Relaxed structures from a DFT study of one Kr atom in amorphous SiO2 of ordinary density, built by bond switching

They can include metastable forms, forms that only their symmetry keeps from distorting, and reference structures, such as a clean host or a free molecule. Many lattices were held, and may come from another functional. Learned potentials proposed many of the starting structures, and made any amorphous part.

A cell of the film with one added Kr (1 Kr, 72 O and 36 Si atoms), relaxed in r2SCAN+rVV10:
109
Lattice="11.7756 0.2864 0.1297 0.2856 11.2206 -0.2458 0.1298 -0.2514 12.2346" pbc="T T T"
O 3.251 4.191 -0.004
Si 11.589 8.229 0.124
O 9.641 4.52 0.336
O 10.295 9.185 0.304
O 1.122 2.721 0.424
O 6.596 5.254 0.615
O 0.369 0.263 0.693
O 5.502 10.923 0.797
Si 8.885 9.692 0.932
O 3.535 1.736 0.957
Si 2.607 3.062 0.963
O 8.628 2.303 1.24
O 0.844 7.988 1.241
O 9.133 11.066 1.726
Si 4.649 0.979 1.864
O 8.306 8.648 2.016
O 5.871 1.984 2.198
Si 6.335 5.254 2.205
O 2.724 6.319 2.18
Si 0.085 0.306 2.308
Si 9.083 1.355 2.447
O 2.532 3.674 2.461
O 4.82 4.885 2.531
Si 1.388 7.152 2.498
O 11.593 10.397 2.747
O 10.651 1.634 2.757
O 6.696 6.722 2.752
O 0.245 6.05 2.862
O 7.191 4.129 2.985
Si 3.293 5.018 2.959
O 9.312 6.407 3.01
O 1.4 0.735 3.13
Si 8.074 7.476 3.09
O 3.994 0.518 3.269
Si 6.751 2.631 3.393
O 8.111 1.779 3.664
O 1.726 8.12 3.743
Si 10.688 6.71 3.807
O 10.666 8.318 4.02
Si 2.641 0.516 4.15
Si 10.945 9.89 4.145
O 3.151 5.157 4.55
O 9.557 10.619 4.516
O 7.953 8.019 4.598
O 2.856 10.305 4.656
O 5.884 2.584 4.762
Si 1.771 9.166 4.976
O 10.778 5.982 5.229
O 2.624 1.665 5.288
O 12.074 10.137 5.279
O 6.863 0.286 5.727
Si 8.624 10.9 5.816
Si 6.155 1.709 6.102
Si 3.176 5.198 6.155
Si 7.976 8.009 6.212
O 2.117 8.399 6.342
O 8.36 9.525 6.636
Si 3.243 2.107 6.722
O 1.767 5.77 6.696
O 4.263 6.277 6.676
O 6.555 7.474 6.72
O 3.389 3.72 6.763
Si 10.552 6.431 6.765
O 9.172 0.775 6.93
O 4.738 1.477 6.852
O 9.058 7.016 6.878
O 7.216 2.524 7.019
Si 1.417 7.256 7.246
O 11.575 7.601 7.252
O 10.767 5.114 7.633
Si 5.554 6.578 7.595
O 2.289 1.607 7.949
Si 8.451 1.883 7.862
O 6.067 5.074 7.988
O 9.372 3.07 8.404
O 1.98 7.466 8.728
Si 10.569 4.066 8.82
O 5.289 7.458 8.934
O 11.885 3.153 8.973
O 7.82 1.047 9.103
Si 1.509 2.187 9.255
Kr 10.778 10.289 9.252
Si 5.914 4.43 9.467
O 6.013 2.832 9.69
O 2.445 3.336 9.871
O 4.492 4.932 10.059
O 10.258 4.946 10.143
Si 7.103 1.802 10.335
O 7.113 5.118 10.283
Si 2.149 7.363 10.321
O 1.221 1.064 10.422
Si 5.133 8.039 10.436
O 5.685 9.555 10.594
Si 3.101 4.502 10.746
O 2.148 5.803 10.779
O 3.551 8.025 10.791
O 0.867 8.108 10.967
O 8.241 2.669 11.078
O 6.425 0.713 11.293
O 6.017 7.176 11.502
Si 9.981 5.557 11.621
Si 7.106 5.99 11.627
O 10.731 1.974 11.699
O 8.647 6.499 11.738
Si 6.498 10.454 11.669
Si 0.489 1.269 11.872
O 7.914 9.73 12.011
O 11.204 6.456 12.136
Si 9.393 2.747 12.192

A cell of the film with one added Kr (1 Kr, 72 O and 36 Si atoms), relaxed in r2SCAN+rVV10:
109
Lattice="11.7756 0.2864 0.1297 0.2856 11.2206 -0.2458 0.1298 -0.2514 12.2346" pbc="T T T"
O 3.254 4.203 0.007
Si 11.582 8.22 0.124
O 10.292 9.183 0.296
O 1.133 2.715 0.402
O 9.638 4.497 0.379
O 6.548 5.25 0.602
O 0.402 0.253 0.667
O 5.508 10.921 0.785
Si 8.877 9.673 0.928
O 3.55 1.742 0.952
Si 2.611 3.061 0.959
O 8.597 2.247 1.2
O 0.843 7.984 1.238
O 9.116 11.032 1.752
Si 4.659 0.974 1.857
O 8.301 8.613 1.998
O 5.879 1.971 2.211
Si 6.319 5.245 2.198
O 2.712 6.305 2.171
Si 0.102 0.306 2.279
Si 9.079 1.333 2.422
O 2.521 3.663 2.461
Si 1.381 7.143 2.496
O 4.813 4.871 2.559
O 10.653 1.63 2.674
O 6.689 6.709 2.748
O 11.603 10.409 2.739
O 0.234 6.047 2.873
O 7.201 4.123 2.952
Si 3.278 5.009 2.962
O 9.305 6.39 3.041
O 1.406 0.745 3.117
Si 8.067 7.46 3.091
O 3.999 0.492 3.249
Si 6.769 2.632 3.39
O 8.137 1.788 3.652
O 1.723 8.108 3.742
Si 10.683 6.723 3.821
O 10.652 8.336 3.98
Si 2.651 0.507 4.134
Si 10.944 9.903 4.132
O 3.114 5.163 4.548
O 9.563 10.634 4.522
O 7.939 8.022 4.592
O 2.849 10.299 4.639
O 5.919 2.611 4.77
Si 1.768 9.161 4.968
O 2.682 1.652 5.273
O 10.787 6.043 5.265
O 12.072 10.13 5.271
Kr 11.321 2.824 5.508
O 6.879 0.314 5.728
Si 8.629 10.905 5.823
Si 6.185 1.739 6.113
Si 3.145 5.209 6.154
Si 7.951 8.017 6.206
O 2.117 8.406 6.34
O 8.332 9.532 6.63
Si 3.26 2.115 6.715
O 1.737 5.785 6.697
O 4.238 6.281 6.675
O 6.529 7.476 6.706
O 3.36 3.731 6.757
Si 10.54 6.482 6.801
O 4.768 1.523 6.87
O 9.037 7.042 6.891
O 9.19 0.747 6.965
O 7.261 2.533 7.031
Si 1.41 7.275 7.254
O 11.566 7.649 7.289
Si 5.533 6.582 7.589
O 10.74 5.18 7.692
O 2.294 1.607 7.932
Si 8.484 1.877 7.88
O 6.052 5.079 7.979
O 9.413 3.06 8.418
O 1.999 7.474 8.726
Si 10.581 4.086 8.844
O 5.273 7.462 8.929
O 11.925 3.211 8.971
O 7.847 1.048 9.122
Si 1.527 2.195 9.243
Si 5.919 4.436 9.462
O 6.022 2.837 9.681
O 2.491 3.31 9.879
O 4.504 4.939 10.07
O 10.256 4.92 10.191
Si 7.11 1.812 10.337
O 7.118 5.132 10.271
Si 2.147 7.357 10.321
O 1.208 1.063 10.393
Si 5.126 8.044 10.433
O 5.681 9.561 10.583
Si 3.112 4.499 10.748
O 2.145 5.792 10.764
O 3.546 8.022 10.803
O 0.847 8.091 10.953
O 8.242 2.696 11.071
O 6.43 0.719 11.29
O 6.021 7.186 11.494
Si 7.095 5.988 11.626
O 10.732 1.966 11.694
Si 9.974 5.537 11.663
Si 6.501 10.455 11.657
O 8.639 6.476 11.773
Si 0.495 1.265 11.851
O 7.914 9.727 12.002
Si 9.391 2.734 12.191
O 11.196 6.444 12.168

A cell of the film with one added Kr (1 Kr, 72 O and 36 Si atoms), relaxed in r2SCAN+rVV10:
109
Lattice="11.7756 0.2864 0.1297 0.2856 11.2206 -0.2458 0.1298 -0.2514 12.2346" pbc="T T T"
O 3.242 4.219 0.021
Si 11.588 8.249 0.086
O 9.666 4.523 0.315
O 10.304 9.215 0.279
O 1.132 2.717 0.426
O 6.6 5.184 0.595
O 0.38 0.262 0.695
O 5.504 10.932 0.823
Si 8.902 9.712 0.933
O 3.55 1.76 0.984
Si 2.608 3.078 0.981
O 0.86 8.004 1.19
O 8.643 2.339 1.265
O 9.139 11.093 1.718
Si 4.66 0.993 1.888
O 8.347 8.666 2.026
O 5.887 1.99 2.225
Si 6.338 5.245 2.185
O 2.726 6.339 2.166
Si 0.09 0.301 2.309
Si 9.098 1.375 2.458
O 2.523 3.697 2.477
O 4.822 4.896 2.527
Si 1.388 7.177 2.46
O 6.708 6.733 2.67
O 11.571 10.396 2.734
O 10.668 1.642 2.764
O 0.24 6.083 2.831
O 7.199 4.148 2.997
Si 3.295 5.044 2.957
O 9.313 6.406 3.01
O 1.406 0.718 3.135
Si 8.076 7.476 3.069
O 4.003 0.525 3.289
Si 6.772 2.648 3.411
O 8.133 1.796 3.681
O 1.712 8.162 3.694
Si 10.691 6.721 3.797
O 10.648 8.326 4.032
Si 10.924 9.9 4.138
Si 2.645 0.514 4.161
O 3.167 5.211 4.546
O 9.534 10.621 4.516
O 7.905 7.998 4.58
O 2.855 10.305 4.67
O 5.919 2.621 4.785
Si 1.749 9.174 4.952
O 10.806 5.99 5.216
O 2.628 1.667 5.294
O 12.061 10.161 5.26
O 6.857 0.304 5.749
Si 8.609 10.886 5.826
Si 6.178 1.742 6.123
Si 3.154 5.225 6.153
Si 7.944 7.985 6.192
O 2.061 8.37 6.299
O 8.326 9.501 6.619
Si 3.24 2.138 6.72
O 3.361 3.748 6.75
O 1.724 5.765 6.672
O 4.223 6.296 6.727
O 6.531 7.448 6.72
Si 10.533 6.416 6.751
O 9.033 6.988 6.836
O 4.752 1.56 6.863
O 9.179 0.723 6.966
O 7.259 2.517 7.05
Si 1.38 7.245 7.234
O 11.535 7.586 7.286
O 10.727 5.082 7.599
Si 5.547 6.551 7.614
Kr 4.236 10.091 7.845
O 2.279 1.638 7.941
Si 8.475 1.845 7.895
O 6.046 5.032 7.973
O 9.409 3.017 8.445
O 1.99 7.459 8.697
Si 10.569 4.069 8.821
O 11.912 3.205 9
O 5.35 7.39 8.988
O 7.835 1.016 9.135
Si 1.518 2.198 9.264
Si 5.915 4.41 9.465
O 6.021 2.814 9.694
O 2.48 3.308 9.902
O 4.504 4.918 10.077
O 10.24 4.977 10.12
O 7.116 5.116 10.265
Si 2.143 7.356 10.292
O 1.21 1.061 10.415
Si 7.103 1.785 10.352
Si 5.139 8 10.472
O 5.689 9.514 10.647
Si 3.107 4.502 10.758
O 2.139 5.795 10.751
O 3.546 8.004 10.778
O 0.851 8.115 10.912
O 8.236 2.656 11.098
O 6.405 0.699 11.3
Si 9.976 5.569 11.608
Si 7.098 5.956 11.632
O 5.995 7.132 11.556
O 10.732 1.962 11.708
Si 6.494 10.445 11.695
O 8.631 6.489 11.75
Si 0.494 1.267 11.874
O 7.917 9.737 12.026
O 11.193 6.479 12.115
Si 9.401 2.75 12.197

A cell of the film with one added Kr (1 Kr, 72 O and 36 Si atoms), relaxed in r2SCAN+rVV10:
109
Lattice="11.7756 0.2864 0.1297 0.2856 11.2206 -0.2458 0.1298 -0.2514 12.2346" pbc="T T T"
O 3.209 4.244 -0.019
Si 11.567 8.235 0.092
O 9.623 4.521 0.338
O 10.272 9.187 0.278
O 1.091 2.749 0.384
O 6.553 5.293 0.617
O 0.356 0.285 0.662
O 5.525 11.017 0.736
O 3.512 1.763 0.866
Si 2.579 3.085 0.92
Si 8.858 9.68 0.907
O 8.587 2.28 1.187
O 0.829 7.989 1.206
O 9.1 11.05 1.71
Si 4.625 1.044 1.802
O 8.282 8.625 1.986
O 2.64 6.249 2.135
O 5.826 2.062 2.154
Si 6.312 5.268 2.21
Kr 4.47 8.667 2.195
Si 0.061 0.331 2.275
Si 9.045 1.347 2.406
O 2.538 3.631 2.445
Si 1.342 7.13 2.461
O 4.797 4.915 2.551
O 10.61 1.642 2.712
O 11.587 10.414 2.713
O 6.693 6.711 2.793
Si 3.256 4.997 2.947
O 11.961 6.33 2.945
O 7.183 4.14 2.968
O 9.278 6.399 3.045
O 1.363 0.787 3.102
Si 8.059 7.486 3.1
O 3.959 0.585 3.203
Si 6.723 2.648 3.365
O 8.07 1.772 3.619
O 1.682 8.083 3.721
Si 10.666 6.723 3.803
O 10.639 8.336 3.972
Si 2.617 0.548 4.1
Si 10.933 9.905 4.108
O 3.086 5.159 4.532
O 9.549 10.637 4.485
O 7.938 8.073 4.592
O 2.831 10.313 4.562
O 5.861 2.59 4.735
Si 1.761 9.169 4.92
O 10.809 6.029 5.237
O 12.066 10.138 5.241
O 2.617 1.666 5.269
O 6.861 0.303 5.712
Si 8.629 10.928 5.791
Si 6.147 1.725 6.078
Si 3.162 5.216 6.137
Si 7.977 8.05 6.206
O 2.14 8.429 6.292
O 4.278 6.285 6.619
O 8.372 9.563 6.631
Si 3.234 2.12 6.699
O 3.372 3.736 6.741
O 1.774 5.81 6.711
O 6.559 7.514 6.725
O 4.732 1.497 6.835
Si 10.569 6.493 6.766
O 9.191 0.812 6.88
O 9.067 7.058 6.859
O 7.216 2.548 6.978
Si 1.432 7.311 7.224
O 11.589 7.672 7.239
Si 5.544 6.605 7.57
O 10.795 5.193 7.655
Si 8.469 1.924 7.807
O 2.279 1.621 7.926
O 6.066 5.107 7.971
O 9.376 3.129 8.329
O 2.001 7.551 8.698
Si 10.57 4.104 8.8
O 11.878 3.179 8.945
O 5.239 7.477 8.908
O 7.871 1.082 9.057
Si 1.497 2.202 9.229
Si 5.905 4.446 9.442
O 6.021 2.845 9.629
O 2.434 3.34 9.86
O 4.479 4.934 10.033
O 10.233 4.939 10.143
Si 7.122 1.828 10.275
O 7.092 5.125 10.28
Si 2.133 7.401 10.292
O 1.194 1.074 10.388
Si 5.109 8.062 10.413
O 5.665 9.578 10.564
Si 3.079 4.527 10.715
O 2.127 5.83 10.71
O 3.532 8.05 10.796
O 0.83 8.126 10.926
O 8.235 2.709 11.036
O 6.453 0.72 11.211
O 6.005 7.198 11.466
Si 9.96 5.557 11.617
Si 7.082 6.006 11.617
Si 6.501 10.482 11.616
O 10.708 1.981 11.666
O 8.627 6.5 11.734
Si 0.467 1.286 11.838
O 7.894 9.725 11.981
O 11.187 6.46 12.115
Si 9.374 2.755 12.165

A cell of the film with one added Kr (1 Kr, 72 O and 36 Si atoms), relaxed in r2SCAN+rVV10:
109
Lattice="11.7756 0.2864 0.1297 0.2856 11.2206 -0.2458 0.1298 -0.2514 12.2346" pbc="T T T"
O 3.235 4.219 0.052
Si 11.58 8.268 0.108
O 9.669 4.539 0.33
O 10.3 9.238 0.308
O 1.128 2.713 0.462
O 6.602 5.179 0.628
O 0.369 0.259 0.728
O 5.498 10.932 0.866
O 3.549 1.765 1.025
Si 2.603 3.08 1.015
Si 8.898 9.73 0.965
O 0.856 8.015 1.209
O 8.647 2.379 1.321
O 9.126 11.117 1.743
Si 4.657 0.996 1.928
O 8.35 8.683 2.061
Si 6.332 5.251 2.217
O 2.717 6.346 2.191
Si 0.081 0.297 2.342
O 5.886 1.992 2.267
Si 9.095 1.393 2.499
O 2.515 3.705 2.509
O 4.813 4.906 2.549
Si 1.38 7.186 2.48
O 6.703 6.744 2.686
O 10.667 1.645 2.805
O 0.228 6.095 2.844
O 11.554 10.394 2.765
O 7.183 4.159 3.047
Si 3.288 5.053 2.984
O 9.303 6.412 3.033
Si 8.069 7.486 3.093
O 1.402 0.704 3.165
O 3.999 0.528 3.329
Si 6.765 2.654 3.455
O 8.129 1.806 3.725
O 1.701 8.169 3.715
Si 10.683 6.724 3.82
O 10.637 8.325 4.072
Si 2.638 0.509 4.195
Si 10.914 9.9 4.173
O 3.167 5.221 4.574
O 7.89 8.003 4.604
O 9.525 10.624 4.552
O 2.851 10.301 4.707
O 5.907 2.616 4.827
Si 1.741 9.173 4.981
O 10.802 5.979 5.232
O 2.612 1.664 5.326
O 12.055 10.164 5.29
O 6.845 0.296 5.785
Si 8.598 10.881 5.863
Si 6.161 1.732 6.162
Si 3.152 5.225 6.181
Si 7.936 7.98 6.216
O 2.047 8.358 6.322
O 1.718 5.753 6.7
O 6.523 7.446 6.748
O 8.32 9.492 6.652
Si 3.226 2.136 6.75
O 3.368 3.745 6.771
O 4.214 6.298 6.763
Si 10.523 6.402 6.767
O 9.024 6.975 6.849
O 4.733 1.542 6.896
O 9.163 0.718 7.009
O 7.238 2.506 7.095
Si 1.369 7.234 7.26
O 11.524 7.57 7.31
O 10.711 5.064 7.609
Si 5.54 6.554 7.648
Si 8.458 1.839 7.938
Kr 4.155 10.1 7.924
O 2.258 1.651 7.971
O 6.038 5.035 8.007
O 9.389 3.015 8.485
O 1.977 7.45 8.723
Si 10.55 4.071 8.849
O 11.892 3.21 9.043
O 5.348 7.398 9.02
O 7.824 1.013 9.183
Si 1.501 2.204 9.299
Si 5.905 4.412 9.499
O 6.012 2.816 9.733
O 2.464 3.316 9.935
O 4.491 4.921 10.106
O 10.219 5.001 10.132
O 7.106 5.117 10.3
Si 2.133 7.36 10.319
O 1.199 1.064 10.449
Si 7.091 1.787 10.396
Si 5.13 8.003 10.506
O 5.681 9.516 10.687
Si 3.095 4.507 10.791
O 2.129 5.802 10.79
O 3.536 8.011 10.803
O 0.843 8.129 10.933
O 8.225 2.656 11.144
O 6.387 0.706 11.344
Si 9.964 5.587 11.624
O 5.976 7.128 11.592
O 10.722 1.964 11.749
Si 7.087 5.957 11.665
Si 6.483 10.448 11.734
O 8.616 6.5 11.779
Si 0.485 1.267 11.909
O 11.178 6.501 12.13
O 7.91 9.744 12.058
Si 9.396 2.763 12.235

A cell of the film with one added Kr (1 Kr, 72 O and 36 Si atoms), relaxed in r2SCAN+rVV10:
109
Lattice="11.4902 0.0023 0.0494 0.0017 11.7105 0.0344 0.0495 0.0341 11.5699" pbc="T T T"
O 4.95 4.173 0.24
O 2.566 5.826 0.206
Si 6.047 7.625 0.233
O 0.751 7.672 0.244
Si 1.243 2.073 0.353
Si 4.31 2.681 0.391
O 2.723 2.691 0.637
O 1.282 0.517 0.825
O 5.081 6.687 1.124
O 0.182 2.994 1.171
Si 8.126 4.203 1.152
Si 1.55 6.607 1.206
O 7.075 8.4 1.17
Si 6.779 1.526 1.458
Si 5.325 5.146 1.495
O 5.214 2.011 1.597
O 7.907 2.671 1.576
O 9.605 4.686 1.561
O 6.913 5.031 1.857
O 0.581 5.514 1.911
Si 11.075 4.243 2.083
O 9.269 9.254 2.068
O 2.403 7.454 2.314
Si 1.234 11.522 2.308
Si 7.813 8.717 2.543
O 2.156 10.179 2.465
O 11.182 11.06 2.597
O 7.125 0.541 2.663
O 4.341 4.697 2.669
O 0.18 8.477 2.811
Si 10.545 9.613 2.965
Si 1.756 8.719 3.099
O 1.707 0.962 3.295
O 7.062 9.823 3.436
O 7.878 7.419 3.503
O 10.873 3.803 3.637
Si 7.154 11.323 4.009
O 3.392 2.797 4.233
Si 4.184 4.199 4.184
O 10.096 9.616 4.507
Si 2.44 1.557 4.599
O 8.348 3.762 4.563
O 1.988 8.748 4.693
O 5.672 4.024 4.785
Si 9.922 3.61 4.94
O 3.307 5.349 4.889
O 5.842 11.585 4.903
O 8.493 11.579 4.907
O 9.821 6.882 5.094
Si 8.218 7.158 5.059
O 3.29 0.371 5.268
Si 7.105 4.317 5.457
Si 9.813 10.825 5.52
O 1.298 2.048 5.632
O 10.127 2.185 5.637
O 7.347 5.911 5.613
O 0.881 6.234 5.667
O 4.182 9.615 5.674
O 11.183 11.658 5.724
Si 4.543 11.2 5.764
O 7.833 8.403 6.02
O 10.363 4.615 6.133
Si 2.407 5.892 6.103
Si 10.818 6.158 6.141
Si 2.823 8.82 6.082
Si 11.406 1.445 6.266
O 3.076 7.296 6.59
O 7.118 3.578 6.898
O 9.563 10.166 6.966
O 2.393 4.721 7.213
Si 8.269 9.274 7.316
O 2.051 9.608 7.284
O 4.808 11.488 7.336
O 10.582 6.814 7.597
O 7.148 10.364 7.648
O 4.627 3.354 7.697
O 11.446 1.526 7.886
Si 6.17 3.374 8.189
Si 3.131 3.68 8.211
O 2.409 2.251 8.308
Si 5.705 10.555 8.303
O 5.114 9.05 8.478
O 8.605 8.326 8.568
Si 9.53 7.023 8.809
Si 1.18 1.391 8.906
O 8.575 5.742 8.943
Si 1.756 9.943 8.855
O 6.63 2.019 8.97
O 1.543 11.527 9.044
O 6.265 4.641 9.185
O 0.513 9.069 9.43
O 3.09 4.437 9.647
O 1.388 6.539 9.561
O 3.948 6.951 9.684
O 5.78 11.32 9.714
Si 4.282 8.534 9.765
O 2.973 9.471 9.822
Si 7.418 5.39 10.012
Si 6.028 1.116 10.182
Si 2.778 5.931 10.162
O 10.361 7.197 10.179
Si 0.409 7.661 10.24
O 0.854 2.037 10.359
O 4.635 1.844 10.617
Kr 9.725 11.223 10.61
O 6.876 6.744 10.712
O 8.03 4.393 11.121
O 5.174 8.765 11.085
O 6.954 0.984 11.509

A cell of the film with one added Kr (1 Kr, 72 O and 36 Si atoms), relaxed in r2SCAN+rVV10:
109
Lattice="11.4902 0.0023 0.0494 0.0017 11.7105 0.0344 0.0495 0.0341 11.5699" pbc="T T T"
O 4.943 4.194 0.197
O 2.593 5.876 0.205
Si 6.123 7.589 0.182
O 0.733 7.676 0.267
Si 1.285 2.065 0.37
Si 4.366 2.683 0.383
O 2.782 2.641 0.663
O 1.268 0.51 0.848
Si 8.196 4.184 1.126
O 5.133 6.681 1.076
O 0.237 3.012 1.176
Si 1.567 6.63 1.218
O 7.074 8.417 1.152
Si 6.875 1.532 1.43
Kr 4.62 10.76 1.371
Si 5.36 5.139 1.458
O 5.337 2.093 1.578
O 8.033 2.646 1.554
O 9.656 4.71 1.554
O 6.95 4.988 1.802
O 0.63 5.518 1.936
O 9.266 9.245 2.041
Si 11.117 4.25 2.093
O 2.395 7.496 2.334
Si 1.167 11.547 2.344
Si 7.814 8.717 2.527
O 7.2 0.551 2.648
O 4.381 4.719 2.649
O 2.055 10.201 2.568
O 11.114 11.081 2.597
O 0.138 8.466 2.837
Si 10.514 9.617 2.965
Si 1.704 8.718 3.152
O 1.634 1.007 3.311
O 7.093 9.829 3.438
O 7.875 7.412 3.48
O 10.895 3.795 3.641
Si 7.174 11.336 3.996
O 3.374 2.82 4.195
Si 4.2 4.206 4.158
O 10.059 9.629 4.503
Si 2.425 1.585 4.589
O 8.367 3.742 4.551
O 1.936 8.73 4.743
O 5.683 4.001 4.765
O 5.832 11.596 4.846
Si 9.94 3.606 4.943
O 3.337 5.358 4.877
O 8.483 11.599 4.936
Si 8.224 7.149 5.035
O 9.83 6.885 5.073
O 3.289 0.389 5.22
Si 7.117 4.301 5.436
Si 9.805 10.833 5.531
O 7.359 5.895 5.584
O 0.9 6.218 5.644
O 4.156 9.633 5.64
O 1.311 2.057 5.661
O 10.147 2.194 5.668
Si 4.539 11.214 5.717
O 11.182 11.658 5.733
O 7.831 8.389 5.999
O 10.364 4.628 6.126
Si 2.428 5.892 6.091
Si 10.835 6.167 6.118
Si 2.821 8.823 6.099
Si 11.421 1.44 6.288
O 3.091 7.296 6.59
O 7.128 3.566 6.878
O 9.562 10.15 6.968
O 2.416 4.725 7.205
Si 8.266 9.253 7.298
O 2.073 9.601 7.323
O 4.826 11.514 7.285
O 10.618 6.842 7.571
O 7.147 10.346 7.63
O 4.645 3.374 7.716
O 11.477 1.493 7.911
Si 6.195 3.366 8.18
Si 3.142 3.687 8.215
O 2.434 2.25 8.302
Si 5.697 10.564 8.259
O 5.064 9.068 8.383
O 8.591 8.29 8.542
Si 9.559 7.017 8.783
Si 1.222 1.384 8.922
O 6.655 2.003 8.943
O 8.652 5.699 8.91
Si 1.788 9.94 8.895
O 1.611 11.528 9.081
O 6.327 4.625 9.181
O 0.519 9.107 9.479
O 1.393 6.569 9.572
O 3.964 6.913 9.616
O 3.057 4.432 9.656
Si 4.309 8.493 9.691
O 5.784 11.314 9.68
O 2.999 9.422 9.853
Si 7.51 5.342 9.993
Si 6.071 1.101 10.165
Si 2.781 5.939 10.156
O 10.367 7.215 10.162
Si 0.41 7.682 10.259
O 0.904 2.036 10.374
O 4.687 1.833 10.62
O 7.006 6.689 10.727
O 5.296 8.69 10.938
O 8.119 4.33 11.088
O 7.027 0.979 11.476

A cell of the film with one added Kr (1 Kr, 72 O and 36 Si atoms), relaxed in r2SCAN+rVV10:
109
Lattice="11.6134 0.1651 0.2211 0.1657 11.8812 -0.0289 0.2211 -0.0281 11.6669" pbc="T T T"
Si 5.829 10.791 0.426
O 10.469 6.26 0.664
Si 11.541 2.885 1.034
Si 1.107 9.703 0.964
Si 9.481 5.078 1.099
O 11.634 8.669 1.088
O 7.266 11.058 1.107
O 4.482 2.264 1.187
O 11.156 1.337 1.259
O 6.38 4.41 1.461
O 2.49 9.09 1.474
O 1.311 3.055 1.585
O 10.381 3.844 1.635
O 4.816 10.287 1.564
O 0.643 10.807 2.043
O 9.707 11.311 1.998
O 8.519 5.684 2.265
Si 8.161 11.606 2.318
Si 10.918 0.191 2.366
Si 3.774 9.37 2.39
O 7.805 1.327 2.513
O 4.339 7.88 2.692
Si 4.249 2.101 2.765
Si 7.14 4.987 2.771
O 3.396 0.746 3.009
Si 1.761 3.55 3.063
O 1.52 5.136 3.176
O 3.35 3.343 3.268
O 6.13 5.989 3.512
O 6.597 8.556 3.546
O 5.591 2.039 3.66
O 7.575 3.734 3.694
O 11.534 7.344 3.724
O 7.76 10.868 3.714
O 10.907 0.85 3.839
Si 7.2 2.169 3.761
Si 5.469 7.438 3.758
O 9.152 8.625 3.846
O 3.411 10.166 3.779
O 0.946 2.685 4.177
Si 1.064 6.261 4.223
Si 7.769 9.354 4.277
Si 3.236 11.708 4.275
Si 10.2 7.676 4.588
Si 0.375 1.248 4.687
O 2.258 7.215 4.737
O 1.574 0.164 4.831
O 7.866 1.54 5.084
O 9.577 6.232 5.077
O 4.834 7.491 5.242
O 4.101 0.247 5.475
O 0.412 5.482 5.497
Si 3.377 7.302 5.909
O 10.693 8.453 5.929
O 7.483 9.274 5.867
Si 10.487 5.491 6.231
O 11.219 1.593 6.316
O 10.13 3.969 6.502
Si 7.7 1.146 6.641
Kr 7.03 4.8 6.629
O 3.329 5.865 6.666
Si 4.853 0.384 6.893
O 6.121 1.419 6.942
O 3.116 8.55 6.932
O 8.133 11.473 7
Si 7.124 10.203 7.144
O 5.606 10.783 7.157
Si 10.303 2.55 7.251
O 8.806 1.972 7.478
Si 10.856 7.941 7.453
O 10.34 6.4 7.573
O 0.789 7.817 7.657
O 4.098 3.625 7.919
O 3.839 0.954 8.011
Si 3.789 5.204 8.057
Si 2.05 8.686 8.155
O 9.972 8.929 8.357
O 7.249 9.36 8.496
O 1.566 10.187 8.548
O 5.095 6.036 8.558
O 11.024 2.719 8.68
Si 3.591 2.352 8.797
O 2.01 2.572 8.95
O 2.665 5.434 9.22
Si 0.57 2.143 9.503
O 2.674 8.056 9.505
O 0.618 0.553 9.724
Si 0.818 10.85 9.843
Si 7.222 8.868 10.024
Si 10.153 9.118 9.95
Si 5.612 6.236 10.08
O 6.779 7.33 10.105
O 4.337 2.323 10.232
O 10.887 10.527 10.21
Si 2.786 6.648 10.302
O 11.107 7.894 10.412
O 6.278 4.867 10.571
O 8.707 9.055 10.649
O 0.293 2.92 10.893
O 6.174 9.67 10.928
O 4.279 6.593 10.965
O 1.575 10.39 11.196
O 6.794 2.484 11.302
O 5.388 0.216 11.37
Si 5.305 1.817 11.421
O 1.575 6.523 11.359
Si 7.141 4.037 11.634
O 8.718 4.452 11.594
Si 11.718 7.338 11.803
